Relaxed structures: F-43m BeS(110) on Fm-3m TbN(100)

3 cells of BeS(110) on 4 of TbN(100), with [001] along [001]; the film is strained by +1.0% and −4.7% in the plane and +0.4% along its normal. The learned potential PET-MAD placed the film on the substrate, for up to three pairs of terminations. DFT then relaxed up to 6 Å on each side of the interface, with the rest of the substrate held and the rest of the film rigid, and the same atoms of each slab alone.

The interface (33 Be, 36 N, 33 S and 36 Tb atoms), relaxed in r2SCAN+rVV10:
138
Lattice="3.4758 3.4758 0 -6.9516 6.9516 0 0 0 53.76" pbc="T T F"
N 1.733 1.734 7.124
Tb 0 3.474 7.09
N -1.743 5.21 7.124
N 1.733 5.21 7.124
Tb -3.476 6.95 7.09
Tb 0 6.95 7.09
N -1.743 8.686 7.124
Tb -3.476 10.425 7.09
N -0.006 3.474 9.447
N 3.47 3.474 9.447
N -3.481 6.95 9.447
N -0.006 6.95 9.447
Tb -1.734 1.739 9.463
Tb -5.21 5.214 9.463
Tb -1.734 5.214 9.463
Tb -5.21 8.69 9.463
Tb 0 0 11.906
N -1.738 1.738 11.906
N 1.738 1.738 11.906
Tb -3.476 3.476 11.906
Tb 0 3.476 11.906
N -5.214 5.214 11.906
N -1.738 5.214 11.906
Tb -3.476 6.952 11.906
N 0 0 14.364
Tb -1.738 1.738 14.364
Tb 1.738 1.738 14.364
N -3.476 3.476 14.364
N 0 3.476 14.364
Tb -5.214 5.214 14.364
Tb -1.738 5.214 14.364
N -3.476 6.952 14.364
Tb 0 0 16.822
N -1.738 1.738 16.822
N 1.738 1.738 16.822
Tb -3.476 3.476 16.822
Tb 0 3.476 16.822
N -5.214 5.214 16.822
N -1.738 5.214 16.822
Tb -3.476 6.952 16.822
N 0 0 19.279
Tb -1.738 1.738 19.279
Tb 1.738 1.738 19.279
N -3.476 3.476 19.279
N 0 3.476 19.279
Tb -5.214 5.214 19.279
Tb -1.738 5.214 19.279
N -3.476 6.952 19.279
Tb 0 0 21.737
N -1.738 1.738 21.737
N 1.738 1.738 21.737
Tb -3.476 3.476 21.737
Tb 0 3.476 21.737
N -5.214 5.214 21.737
N -1.738 5.214 21.737
Tb -3.476 6.952 21.737
Tb -1.745 1.748 24.206
Tb 1.736 1.737 24.198
N 0.007 3.437 24.211
N -3.463 3.489 24.19
Tb -5.205 5.207 24.207
Tb -1.741 5.212 24.169
N -3.515 6.958 24.213
N 0.007 0.007 24.297
N 1.646 5.158 26.486
N -1.695 5.258 26.461
N -1.796 8.6 26.488
Tb -0.06 3.548 26.629
Tb 3.463 3.464 26.628
Tb -3.405 6.892 26.631
Tb -0.005 6.947 26.627
N 1.776 1.781 26.804
Be 1.656 1.667 28.402
S -0.026 2.355 29.333
S -4.616 6.937 29.335
S -2.339 4.629 29.472
Be -0.433 4.204 29.921
Be -2.766 6.535 29.924
S 2.944 2.961 31.094
Be -0.739 1.473 31.169
Be -3.136 3.833 31.235
S 0.659 5.279 31.219
Be -5.496 6.229 31.171
S -1.69 7.627 31.22
Be 2.145 2.163 32.844
S 0.071 2.39 32.898
Be -0.208 4.419 32.949
S -2.259 4.71 32.928
Be -2.551 6.761 32.95
S -4.579 7.041 32.899
Be -0.789 1.548 34.635
S 2.957 2.976 34.635
Be -3.106 3.865 34.635
S 0.639 5.293 34.635
Be -5.423 6.182 34.635
S -1.678 7.61 34.635
Be 2.108 2.127 36.362
S 0.06 2.396 36.362
Be -0.209 4.444 36.362
S -2.257 4.714 36.362
Be -2.526 6.761 36.362
S -4.574 7.031 36.362
Be -0.789 1.548 38.088
S 2.957 2.976 38.088
Be -3.106 3.865 38.088
S 0.639 5.293 38.088
Be -5.423 6.182 38.088
S -1.678 7.61 38.088
Be 2.108 2.127 39.815
S 0.06 2.396 39.815
Be -0.209 4.444 39.815
S -2.257 4.714 39.815
Be -2.526 6.761 39.815
S -4.574 7.031 39.815
Be -0.789 1.548 41.541
S 2.957 2.976 41.541
Be -3.106 3.865 41.541
S 0.639 5.293 41.541
Be -5.423 6.182 41.541
S -1.678 7.61 41.541
Be 2.107 2.126 43.24
Be -0.21 4.443 43.24
Be -2.527 6.761 43.24
S 0.054 2.39 43.273
S -2.263 4.708 43.273
S -4.58 7.025 43.273
Be -0.786 1.549 45.036
S 2.961 2.978 44.969
Be -3.104 3.866 45.036
S 0.644 5.296 44.969
Be -5.421 6.183 45.036
S -1.674 7.613 44.969
Be 1.863 1.884 46.285
Be -0.454 4.201 46.285
Be -2.771 6.518 46.285
S 0.008 2.345 46.801
S -2.309 4.662 46.801
S -4.627 6.979 46.801

The strained slab of F-43m BeS(110) alone (33 Be and 33 S atoms), relaxed in r2SCAN+rVV10:
66
Lattice="3.4758 3.4758 0 -6.9516 6.9516 0 0 0 30.72" pbc="T T F"
S -0.045 2.304 6.637
S -2.362 4.621 6.637
S -4.68 6.938 6.637
Be 1.821 1.853 7.129
Be -0.496 4.17 7.129
Be -2.813 6.487 7.129
Be -0.845 1.505 8.398
Be -3.162 3.822 8.398
Be -5.479 6.139 8.398
S 2.9 2.932 8.473
S 0.583 5.249 8.473
S -1.735 7.566 8.473
Be 2.044 2.076 10.203
S -0.006 2.343 10.176
Be -0.273 4.393 10.203
S -2.323 4.66 10.176
Be -2.59 6.71 10.203
S -4.641 6.977 10.176
Be -0.846 1.503 11.906
S 2.899 2.931 11.906
Be -3.163 3.82 11.906
S 0.582 5.248 11.906
Be -5.48 6.137 11.906
S -1.735 7.565 11.906
Be 2.051 2.082 13.633
S 0.003 2.352 13.633
Be -0.267 4.399 13.633
S -2.314 4.669 13.633
Be -2.584 6.717 13.633
S -4.631 6.986 13.633
Be -0.846 1.503 15.359
S 2.899 2.931 15.359
Be -3.163 3.82 15.359
S 0.582 5.248 15.359
Be -5.48 6.137 15.359
S -1.735 7.565 15.359
Be 2.051 2.082 17.086
S 0.003 2.352 17.086
Be -0.267 4.399 17.086
S -2.314 4.669 17.086
Be -2.584 6.717 17.086
S -4.631 6.986 17.086
Be -0.846 1.503 18.812
S 2.899 2.931 18.812
Be -3.163 3.82 18.812
S 0.582 5.248 18.812
Be -5.48 6.137 18.812
S -1.735 7.565 18.812
Be 2.05 2.081 20.511
S -0.003 2.345 20.545
Be -0.267 4.398 20.511
S -2.32 4.663 20.545
Be -2.585 6.716 20.511
S -4.637 6.98 20.545
S 2.904 2.933 22.24
S 0.586 5.251 22.24
S -1.731 7.568 22.24
Be -0.844 1.504 22.307
Be -3.161 3.821 22.307
Be -5.478 6.138 22.307
Be 1.806 1.839 23.556
Be -0.511 4.156 23.556
Be -2.828 6.473 23.556
S -0.05 2.3 24.073
S -2.367 4.617 24.073
S -4.684 6.935 24.073
